Relaxed structures: RaAlO6I

One point defect at a time was put into RaAlO6I: O interstitial; Al interstitial; I interstitial. The perfect cell has 27 atoms. Its lattice was held, and the atoms relaxed.

RaAlO6I (P312), relaxed in PBEsol (VASP):
{"group": "P312", "cell": {"a": 5.092, "c": 5.951}, "sites": [["Al", "1d", "1/3", "2/3", 0.5], ["I", "1f", "2/3", "1/3", 0.5], ["O", "6l", 0.3901, 0.0033, 0.6815], ["Ra", "1a", 0, 0, 0]]}

A neutral O interstitial in RaAlO6I (P312), 27-atom cell, spin-polarized, relaxed in r2SCAN (VASP) (doubtful: the cell's symmetry or starting geometry may have kept it from a lower structure):
{"group": "R32", "cell": {"a": 8.79, "c": 18.026}, "sites": [["Al", "3a", 0, 0, 0], ["Al", "6c", 0, 0, 0.3306], ["I", "9d", 0, 0.3317, 0], ["O", "3b", 0, 0, 0.5], ["O", "18f", 0.0717, 0.2041, 0.9401], ["O", "18f", 0.0741, 0.2087, 0.2728], ["O", "18f", 0.0807, 0.208, 0.6108], ["Ra", "9e", 0, 0.6673, 0.5]]}

A neutral O interstitial in RaAlO6I (P312), 27-atom cell, spin-polarized, relaxed in PBEsol (VASP) (doubtful: the cell's symmetry or starting geometry may have kept it from a lower structure):
{"group": "R32", "cell": {"a": 8.819, "c": 17.853}, "sites": [["Al", "3a", 0, 0, 0], ["Al", "6c", 0, 0, 0.3306], ["I", "9d", 0, 0.3317, 0], ["O", "3b", 0, 0, 0.5], ["O", "18f", 0.0724, 0.2039, 0.9389], ["O", "18f", 0.0743, 0.2082, 0.2716], ["O", "18f", 0.0805, 0.207, 0.6095], ["Ra", "9e", 0, 0.67, 0.5]]}

A neutral Al interstitial in RaAlO6I (P312), 27-atom cell, relaxed in r2SCAN (VASP) (doubtful: the cell's symmetry or starting geometry may have kept it from a lower structure):
{"group": "R32", "cell": {"a": 8.79, "c": 18.026}, "sites": [["Al", "3a", 0, 0, 0], ["Al", "3b", 0, 0, 0.5], ["Al", "6c", 0, 0, 0.3472], ["I", "9d", 0, 0.3376, 0], ["O", "18f", 0.0501, 0.1842, 0.5831], ["O", "18f", 0.069, 0.1983, 0.9387], ["O", "18f", 0.0795, 0.1921, 0.283], ["Ra", "9e", 0, 0.6308, 0.5]]}

A neutral Al interstitial in RaAlO6I (P312), 27-atom cell, relaxed in PBEsol (VASP) (doubtful: the cell's symmetry or starting geometry may have kept it from a lower structure):
{"group": "R32", "cell": {"a": 8.819, "c": 17.853}, "sites": [["Al", "3a", 0, 0, 0], ["Al", "3b", 0, 0, 0.5], ["Al", "6c", 0, 0, 0.3455], ["I", "9d", 0, 0.3374, 0], ["O", "18f", 0.0521, 0.1844, 0.5836], ["O", "18f", 0.068, 0.1972, 0.9374], ["O", "18f", 0.0791, 0.1921, 0.2808], ["Ra", "9e", 0, 0.6325, 0.5]]}

A neutral I interstitial in RaAlO6I (P312), 27-atom cell, spin-polarized, relaxed in r2SCAN (VASP) (doubtful: the cell's symmetry or starting geometry may have kept it from a lower structure):
{"group": "R32", "cell": {"a": 8.79, "c": 18.026}, "sites": [["Al", "3a", 0, 0, 0], ["Al", "6c", 0, 0, 0.32], ["I", "3b", 0, 0, 0.5], ["I", "9d", 0, 0.3301, 0], ["O", "18f", 0.0534, 0.1934, 0.9375], ["O", "18f", 0.0731, 0.2172, 0.266], ["O", "18f", 0.0986, 0.2112, 0.6226], ["Ra", "9e", 0, 0.6269, 0.5]]}

A neutral I interstitial in RaAlO6I (P312), 27-atom cell, spin-polarized, relaxed in PBEsol (VASP) (doubtful: the cell's symmetry or starting geometry may have kept it from a lower structure):
{"group": "R32", "cell": {"a": 8.819, "c": 17.853}, "sites": [["Al", "3a", 0, 0, 0], ["Al", "6c", 0, 0, 0.3198], ["I", "3b", 0, 0, 0.5], ["I", "9d", 0, 0.3301, 0], ["O", "18f", 0.0542, 0.1928, 0.9363], ["O", "18f", 0.0724, 0.2152, 0.2647], ["O", "18f", 0.0972, 0.2095, 0.6204], ["Ra", "9e", 0, 0.6289, 0.5]]}
